Relaxed structures from a DFT study of CH3N adsorbed on Al-terminated θ-CuAl2(001)

They can include metastable forms and reference structures, such as a clean host or a free molecule. Learned potentials proposed many of the starting structures, and made any amorphous part.

A slab (Al64CCu24H3N), relaxed in rev-vdW-DF2 with the first 48 atoms held:
93
Lattice="12.0884 0 0 0 12.0884 0 0 0 22.5" pbc="T T F"
Al 3.979 0.957 6
Al 10.023 0.957 6
Al 0.957 2.065 6
Al 7.001 2.065 6
Al 5.088 3.979 6
Al 11.132 3.979 6
Al 2.065 5.088 6
Al 8.11 5.088 6
Al 3.979 7.001 6
Al 10.023 7.001 6
Al 0.957 8.11 6
Al 7.001 8.11 6
Al 5.088 10.023 6
Al 11.132 10.023 6
Al 2.065 11.132 6
Al 8.11 11.132 6
Cu 0 0 7.218
Cu 6.044 0 7.218
Cu 3.022 3.022 7.218
Cu 9.066 3.022 7.218
Cu 0 6.044 7.218
Cu 6.044 6.044 7.218
Cu 3.022 9.066 7.218
Cu 9.066 9.066 7.218
Al 2.065 0.957 8.435
Al 8.11 0.957 8.435
Al 5.088 2.065 8.435
Al 11.132 2.065 8.435
Al 0.957 3.979 8.435
Al 7.001 3.979 8.435
Al 3.979 5.088 8.435
Al 10.023 5.088 8.435
Al 2.065 7.001 8.435
Al 8.11 7.001 8.435
Al 5.088 8.11 8.435
Al 11.132 8.11 8.435
Al 0.957 10.023 8.435
Al 7.001 10.023 8.435
Al 3.979 11.132 8.435
Al 10.023 11.132 8.435
Cu 0 0 9.653
Cu 6.044 0 9.653
Cu 3.022 3.022 9.653
Cu 9.066 3.022 9.653
Cu 0 6.044 9.653
Cu 6.044 6.044 9.653
Cu 3.022 9.066 9.653
Cu 9.066 9.066 9.653
Al 3.952 0.936 10.809
Al 9.996 0.929 10.836
Al 0.946 2.071 10.828
Al 6.976 2.101 10.771
Al 5.089 3.995 10.828
Al 11.138 3.968 10.828
Al 2.084 5.107 10.806
Al 8.107 5.088 10.83
Al 10.003 6.974 10.809
Al 0.973 8.111 10.828
Al 6.999 8.13 10.787
Al 5.107 10.021 10.787
Al 11.168 9.998 10.771
Al 2.066 11.129 10.83
Al 8.105 11.127 10.834
Al 3.991 7.013 10.873
Cu 6.025 0.007 12.077
Cu 3.029 3.014 12.117
Cu 12.08 6.051 12.118
Cu 9.073 9.048 12.076
Cu 12.064 0.003 12.159
Cu 9.069 2.997 12.16
Cu 6.035 6.104 12.16
Cu 3.082 9.057 12.16
Al 2.111 0.911 13.107
Al 8.019 1.005 13.097
Al 5.121 2.09 13.092
Al 11.224 2.158 13.091
Al 0.982 4.004 13.131
Al 6.959 3.973 13.118
Al 3.942 5.108 13.118
Al 9.977 5.133 13.107
Al 2.087 6.963 13.118
Al 8.134 7.006 13.122
Al 11.157 8.144 13.092
Al 5.394 8.416 13.078
Al 0.951 9.981 13.118
Al 10.071 11.042 13.095
Al 3.984 11.156 13.123
Al 7.302 10.324 13.37
N 8.602 11.623 14.212
C 8.765 11.784 15.678
H 9.518 0.466 15.918
H 9.088 10.839 16.145
H 7.814 12.085 16.15

A slab (Al64CCu24H3N), relaxed in rev-vdW-DF2 with the first 48 atoms held:
93
Lattice="12.0884 0 0 0 12.0884 0 0 0 22.5" pbc="T T F"
Al 3.979 0.957 6
Al 10.023 0.957 6
Al 0.957 2.065 6
Al 7.001 2.065 6
Al 5.088 3.979 6
Al 11.132 3.979 6
Al 2.065 5.088 6
Al 8.11 5.088 6
Al 3.979 7.001 6
Al 10.023 7.001 6
Al 0.957 8.11 6
Al 7.001 8.11 6
Al 5.088 10.023 6
Al 11.132 10.023 6
Al 2.065 11.132 6
Al 8.11 11.132 6
Cu 0 0 7.218
Cu 6.044 0 7.218
Cu 3.022 3.022 7.218
Cu 9.066 3.022 7.218
Cu 0 6.044 7.218
Cu 6.044 6.044 7.218
Cu 3.022 9.066 7.218
Cu 9.066 9.066 7.218
Al 2.065 0.957 8.435
Al 8.11 0.957 8.435
Al 5.088 2.065 8.435
Al 11.132 2.065 8.435
Al 0.957 3.979 8.435
Al 7.001 3.979 8.435
Al 3.979 5.088 8.435
Al 10.023 5.088 8.435
Al 2.065 7.001 8.435
Al 8.11 7.001 8.435
Al 5.088 8.11 8.435
Al 11.132 8.11 8.435
Al 0.957 10.023 8.435
Al 7.001 10.023 8.435
Al 3.979 11.132 8.435
Al 10.023 11.132 8.435
Cu 0 0 9.653
Cu 6.044 0 9.653
Cu 3.022 3.022 9.653
Cu 9.066 3.022 9.653
Cu 0 6.044 9.653
Cu 6.044 6.044 9.653
Cu 3.022 9.066 9.653
Cu 9.066 9.066 9.653
Al 3.936 0.927 10.781
Al 0.964 2.084 10.787
Al 6.973 2.057 10.813
Al 5.107 3.957 10.767
Al 11.147 3.978 10.8
Al 2.084 5.095 10.789
Al 3.974 7.003 10.823
Al 10.011 6.974 10.788
Al 0.931 8.129 10.817
Al 7.009 8.097 10.845
Al 5.085 9.984 10.826
Al 11.125 10.025 10.82
Al 2.029 11.144 10.841
Al 8.129 11.127 10.785
Al 10.025 0.966 10.87
Al 8.127 5.072 10.853
Cu 3.07 3.025 12.056
Cu 0.015 6.006 12.12
Cu 6.049 6.061 12.13
Cu 9.072 9.021 12.126
Cu 2.991 9.078 12.145
Cu 5.962 12.025 12.091
Cu 12.047 0.056 12.179
Cu 8.969 2.965 12.17
Al 6.761 3.866 13.045
Al 8.019 0.783 13.067
Al 11.423 2.27 13.141
Al 3.987 5.102 13.092
Al 8.234 6.862 13.093
Al 2.109 6.961 13.095
Al 11.13 8.072 13.125
Al 5.123 8.171 13.116
Al 0.851 9.975 13.106
Al 7.006 10.001 13.125
Al 9.97 11.131 13.113
Al 3.802 11.245 13.069
Al 2 1.112 13.211
Al 4.99 1.943 13.162
Al 1.26 4.134 13.261
Al 10.138 5.076 13.263
N 10.095 3.324 13.964
H 9.158 1.972 15.342
C 9.489 3.025 15.269
H 8.605 3.661 15.466
H 10.217 3.201 16.08
